Relaxed crystal structures

Ga16Ge32Sb16Cl (P2), no spin, relaxed in r2SCAN+rVV10:
{"group": "P2", "cell": {"a": 11.902, "b": 11.835, "c": 11.859, "beta": 90.21}, "sites": [["Cl", "1a", 0, 0.3779, 0], ["Ga", "2e", 0.1252, 0.0003, 0.125], ["Ga", "2e", 0.1266, 0.5011, 0.1268], ["Ga", "2e", 0.126, -0.0018, 0.6227], ["Ga", "2e", 0.1253, 0.5003, 0.6229], ["Ga", "2e", 0.377, 0.2501, 0.1245], ["Ga", "2e", 0.3742, 0.7505, 0.1248], ["Ga", "2e", 0.3767, 0.2487, 0.6239], ["Ga", "2e", 0.3749, 0.7489, 0.6251], ["Sb", "2e", 0.1327, 0.2424, 0.8666], ["Sb", "2e", 0.1262, 0.7558, 0.8737], ["Sb", "2e", 0.1253, 0.2494, 0.3788], ["Sb", "2e", 0.1247, 0.7507, 0.3744], ["Sb", "2e", 0.3775, -0.0017, 0.8741], ["Sb", "2e", 0.3784, 0.5008, 0.8739], ["Sb", "2e", 0.3743, -0.0001, 0.3745], ["Sb", "2e", 0.3757, 0.4995, 0.3761], ["Ge", "1a", 0, 0.1078, 0], ["Ge", "1a", 0, 0.6204, 0], ["Ge", "1b", 0, 0.1084, 0.5], ["Ge", "1b", 0, 0.6119, 0.5], ["Ge", "2e", -0.0003, 0.3879, 0.2566], ["Ge", "2e", 0.0001, 0.8928, 0.2515], ["Ge", "1c", 0.5, 0.139, 0], ["Ge", "1c", 0.5, 0.6423, 0], ["Ge", "1d", 0.5, 0.139, 0.5], ["Ge", "1d", 0.5, 0.6394, 0.5], ["Ge", "2e", 0.4996, 0.3603, 0.2513], ["Ge", "2e", 0.4987, 0.8588, 0.2504], ["Ge", "2e", 0.2561, 0.375, 0.0119], ["Ge", "2e", 0.2515, 0.8773, 0.0142], ["Ge", "2e", 0.2518, 0.3752, 0.5161], ["Ge", "2e", 0.2501, 0.8738, 0.5139], ["Ge", "2e", 0.2497, 0.127, 0.2352], ["Ge", "2e", 0.2516, 0.6261, 0.2374], ["Ge", "2e", 0.2557, 0.1191, 0.73], ["Ge", "2e", 0.2492, 0.6254, 0.7359]]}

GeO2 (P3121), no spin, relaxed in r2SCAN+rVV10:
{"group": "P3_121", "cell": {"a": 4.924, "c": 5.649}, "sites": [["Ge", "3a", 0.4473, 0, "1/3"], ["O", "6c", 0.3919, 0.3084, 0.2465]]}
